Relaxed surfaces of Sc4Pt7Ga6 (Im-3m)

Miller indices refer to the conventional cell with roughly a = 8.2 Å. A slab's termination, or an adsorbate's site, needn't be the most stable one. Unless it was free, the lattice is the bulk crystal's, which may come from another functional.

A (111) slab (30 Ga, 35 Pt and 20 Sc atoms), relaxed in r2SCAN with the first 31 atoms held:
85
Lattice="11.6447 0 0 5.8224 10.0846 0 0 0 25.8875" pbc="T T F"
Sc 0 0 11.015
Pt 2.911 0 11.015
Sc 5.822 0 11.015
Pt 8.734 0 11.015
Pt 1.456 2.521 11.015
Pt 10.189 2.521 11.015
Sc 2.911 5.042 11.015
Sc 8.734 5.042 11.015
Pt 4.367 7.563 11.015
Pt 7.278 7.563 11.015
Ga 4.01 2.315 11.307
Ga 7.635 2.315 11.307
Ga 5.822 5.454 11.307
Pt 11.645 6.723 12.204
Ga 1.812 1.046 13.101
Ga 9.833 1.046 13.101
Ga 5.822 7.992 13.101
Pt 4.367 0.84 13.392
Pt 7.278 0.84 13.392
Pt 2.911 3.362 13.392
Sc 5.822 3.362 13.392
Pt 8.734 3.362 13.392
Sc 11.645 3.362 13.392
Pt 4.367 5.883 13.392
Pt 7.278 5.883 13.392
Sc 8.734 8.404 13.392
Sc 14.556 8.404 13.392
Ga 9.833 5.677 13.684
Ga 13.457 5.677 13.684
Ga 11.645 8.816 13.684
Pt 0 0 14.581
Pt 0 0 8.159
Ga 5.822 1.259 8.326
Ga 4.002 4.413 8.326
Ga 7.643 4.413 8.326
Sc 11.645 6.723 8.556
Pt 10.092 4.258 8.702
Pt 13.197 4.258 8.702
Pt 8.734 6.611 8.702
Pt 14.556 6.611 8.702
Pt 10.287 9.3 8.702
Pt 13.003 9.3 8.702
Sc 2.854 1.648 8.756
Sc 8.791 1.648 8.756
Ga 11.645 2.322 8.805
Sc 5.822 6.789 8.756
Ga 7.833 8.924 8.805
Ga 15.456 8.924 8.805
Pt 5.822 3.362 9.775
Ga 11.645 4.636 10.722
Ga 9.837 7.766 10.722
Ga 13.452 7.766 10.722
Ga 5.822 1.285 15.446
Ga 4.024 4.4 15.446
Ga 7.62 4.4 15.446
Sc 2.894 1.671 15.813
Sc 8.75 1.671 15.813
Pt 10.21 4.222 15.766
Pt 13.079 4.222 15.766
Sc 5.822 6.742 15.813
Pt 8.761 6.732 15.766
Pt 14.528 6.732 15.766
Pt 10.196 9.216 15.766
Pt 13.094 9.216 15.766
Sc 11.645 6.723 15.899
Ga 11.645 2.096 16.067
Ga 7.637 9.037 16.067
Ga 15.652 9.037 16.067
Pt 5.822 3.362 17.029
Sc 5.822 0.043 17.978
Ga 11.645 4.489 17.994
Sc 2.948 5.021 17.978
Sc 8.696 5.021 17.978
Ga 9.71 7.84 17.994
Ga 13.579 7.84 17.994
Pt 2.919 0.085 18.1
Pt 8.726 0.085 18.1
Pt 1.533 2.485 18.1
Pt 10.111 2.485 18.1
Pt 4.437 7.514 18.1
Pt 7.208 7.514 18.1
Sc 0 0 18.204
Ga 3.979 2.297 18.484
Ga 7.666 2.297 18.484
Ga 5.822 5.49 18.484

A (211) slab (24 Ga, 28 Pt and 16 Sc atoms), relaxed in r2SCAN:
68
Lattice="7.1309 0 0 0 11.6447 0 0 0 28.3462" pbc="T T F"
Sc 3.613 2.962 7.753
Ga 4.082 5.913 7.845
Ga 6.309 1.842 7.974
Ga 6.045 9.786 8.18
Pt 6.004 4.278 8.392
Pt 6.06 7.32 8.466
Pt 1.214 2.848 8.986
Sc 1.205 5.837 9.038
Pt 1.084 8.843 9.152
Sc 1.033 11.628 9.234
Pt 4.939 0.117 9.257
Pt 3.523 7.258 9.946
Ga 3.327 9.811 9.935
Pt 3.522 4.367 9.983
Ga 3.216 1.747 10.181
Ga 5.637 5.77 10.43
Sc 5.881 2.827 10.75
Sc 5.981 8.668 10.864
Ga 6.272 11.608 11.332
Ga 1.432 4.004 11.413
Ga 1.526 7.655 11.446
Pt 1.184 1.473 11.666
Pt 1.262 10.208 11.669
Pt 3.554 2.915 12.469
Sc 3.562 5.842 12.469
Pt 7.13 5.863 12.501
Pt 3.584 8.769 12.458
Sc 3.579 11.614 12.468
Pt 5.959 1.469 13.356
Pt 5.952 10.186 13.381
Ga 5.654 4.01 13.523
Ga 5.633 7.639 13.573
Ga 0.901 11.634 13.779
Sc 1.188 2.904 14.177
Sc 1.189 8.726 14.169
Ga 1.476 5.812 14.567
Ga 3.875 1.816 14.773
Ga 3.853 9.832 14.824
Pt 3.556 4.364 14.966
Pt 3.549 7.292 14.99
Pt 2.378 0.041 15.846
Sc 5.946 0.019 15.877
Pt 5.924 2.946 15.888
Sc 5.928 5.792 15.879
Pt 5.953 8.737 15.877
Pt 1.115 4.385 16.677
Pt 1.193 7.296 16.68
Ga 0.851 1.833 16.9
Ga 0.945 9.827 16.933
Ga 3.236 5.785 17.014
Sc 3.527 2.846 17.482
Sc 3.626 8.65 17.596
Ga 3.871 11.592 17.916
Ga 6.292 7.57 18.165
Pt 5.985 1.435 18.4
Ga 6.181 3.989 18.412
Pt 5.986 10.19 18.363
Sc 1.344 5.806 19.112
Pt 4.569 5.939 19.089
Pt 1.293 3.021 19.194
Sc 1.172 0.014 19.308
Pt 1.163 8.67 19.36
Pt 3.448 1.498 19.881
Pt 3.504 10.1 19.954
Ga 3.462 3.964 20.166
Ga 3.199 7.664 20.373
Ga 5.426 0.091 20.502
Sc 5.895 8.784 20.593

A (110) slab (12 Ga, 14 Pt and 8 Sc atoms), relaxed in r2SCAN with the first 15 atoms held:
34
Lattice="7.1309 0 0 -2.377 6.7231 0 0 0 25.0891" pbc="T T F"
Pt 3.565 0 10.361
Sc 1.188 1.681 10.361
Pt -1.188 3.362 10.361
Sc 3.565 5.042 10.361
Ga 5.651 1.046 11.46
Ga -0.897 5.677 11.46
Pt 3.565 2.521 11.817
Pt 1.188 4.202 11.817
Pt 0 0 13.272
Sc 3.565 0 13.272
Ga 1.48 2.093 13.272
Sc -1.188 3.362 13.272
Ga 3.274 4.631 13.272
Pt 3.565 2.521 14.728
Pt 1.188 4.202 14.728
Ga 0.935 1.323 7.387
Ga 3.819 5.401 7.387
Sc 3.565 0 7.617
Sc -1.188 3.362 7.617
Pt 2.377 3.362 7.716
Pt 5.953 0.833 8.772
Pt -1.199 5.89 8.772
Ga 3.894 2.289 9.296
Ga 0.86 4.434 9.296
Ga 5.643 1.052 15.031
Ga -0.889 5.671 15.031
Pt 3.565 0 16.163
Pt -1.188 3.362 16.163
Sc 1.217 1.72 16.295
Sc 3.537 5.003 16.295
Ga 3.977 2.23 17.339
Ga 0.777 4.493 17.339
Pt 6.058 0.759 17.46
Pt -1.304 5.964 17.46

A (100) slab (18 Ga, 21 Pt and 12 Sc atoms), relaxed in r2SCAN with the first 24 atoms held:
51
Lattice="8.2341 0 0 0 8.2341 0 0 0 26.7468" pbc="T T F"
Ga 0 0 11.063
Pt 4.117 0 11.567
Sc 2.059 2.059 11.567
Sc 6.176 2.059 11.567
Pt 0 4.117 11.567
Sc 2.059 6.176 11.567
Sc 6.176 6.176 11.567
Ga 4.117 4.117 12.071
Pt 0 0 13.626
Ga 2.563 0 13.626
Ga 5.671 0 13.626
Pt 4.117 2.059 13.626
Ga 0 2.563 13.626
Pt 2.059 4.117 13.626
Pt 6.176 4.117 13.626
Ga 0 5.671 13.626
Pt 4.117 6.176 13.626
Ga 4.117 4.117 15.18
Pt 4.117 0 15.684
Sc 2.059 2.059 15.684
Sc 6.176 2.059 15.684
Pt 0 4.117 15.684
Sc 2.059 6.176 15.684
Sc 6.176 6.176 15.684
Pt 4.117 0 7.483
Sc 2.005 2.005 7.548
Sc 6.229 2.005 7.548
Pt 0 4.117 7.483
Sc 2.005 6.229 7.548
Sc 6.229 6.229 7.548
Ga 0 0 7.894
Pt 2.041 0 9.529
Pt 6.193 0 9.529
Ga 4.117 1.569 9.494
Pt 0 2.041 9.529
Ga 1.569 4.117 9.494
Pt 4.117 4.117 9.549
Ga 6.665 4.117 9.494
Pt 0 6.193 9.529
Ga 4.117 6.665 9.494
Ga 0 0 16.157
Pt 4.117 4.117 17.561
Pt 2.109 0 17.668
Pt 6.125 0 17.668
Pt 0 2.109 17.668
Pt 0 6.125 17.668
Ga 4.117 1.565 17.838
Ga 1.565 4.117 17.838
Ga 6.669 4.117 17.838
Ga 4.117 6.669 17.838
Ga 0 0 19.046

A (110) slab (24 Ga, 28 Pt and 16 Sc atoms), relaxed in r2SCAN:
68
Lattice="7.1309 0 0 -2.377 13.4462 0 0 0 26.5447" pbc="T T F"
Ga -0.748 11.208 7.277
Ga 5.847 1.841 7.597
Sc 3.377 0.004 7.685
Sc 3.663 10.385 7.711
Pt -2.25 13.164 7.788
Pt 1.202 10.892 8.755
Pt 3.706 2.408 8.932
Pt -1.159 9.344 8.887
Pt 5.906 3.982 9
Ga 3.962 7.746 9.147
Ga 1.42 1.312 9.205
Ga 0.774 5.606 9.186
Ga 3.121 12.474 9.367
Sc 3.567 5.078 10.214
Sc 1.249 8.317 10.181
Sc -1.282 11.851 10.152
Pt -1.16 6.774 10.327
Pt 1.256 3.453 10.424
Pt 3.517 10.052 10.369
Pt 1.083 13.432 10.443
Sc 5.88 1.788 10.537
Ga -1.466 9.084 11.432
Ga 1.407 11.076 11.411
Ga 6.235 4.537 11.487
Ga 3.212 2.335 11.555
Pt 1.16 0.847 11.805
Pt 1.221 5.932 11.822
Pt 3.595 7.569 11.798
Pt 3.525 12.553 11.833
Ga 6.236 1.183 13.272
Pt 4.834 3.323 13.272
Sc 1.034 3.395 13.272
Ga 3.314 5.447 13.272
Sc -1.142 6.85 13.272
Ga 1.519 8.032 13.272
Pt -0.014 10.09 13.272
Sc 3.586 10.065 13.272
Ga -1.505 12.172 13.272
Sc 1.141 13.336 13.272
Pt 1.16 0.847 14.739
Pt 1.221 5.932 14.723
Pt 3.595 7.569 14.746
Pt 3.525 12.553 14.712
Ga 3.212 2.335 14.99
Ga 6.235 4.537 15.058
Ga -1.466 9.084 15.112
Ga 1.407 11.076 15.133
Sc 5.88 1.788 16.008
Pt 1.256 3.453 16.121
Pt 1.083 13.432 16.102
Pt -1.16 6.774 16.217
Pt 3.517 10.052 16.175
Sc 3.567 5.078 16.33
Sc 1.249 8.317 16.364
Sc -1.282 11.851 16.393
Ga 3.121 12.474 17.178
Ga 1.42 1.312 17.339
Ga 0.774 5.606 17.359
Ga 3.962 7.746 17.398
Pt 5.906 3.982 17.545
Pt 3.706 2.408 17.612
Pt -1.159 9.344 17.657
Pt 1.202 10.892 17.79
Sc 3.663 10.385 18.833
Pt -2.25 13.164 18.756
Sc 3.377 0.004 18.86
Ga 5.847 1.841 18.948
Ga -0.748 11.208 19.268
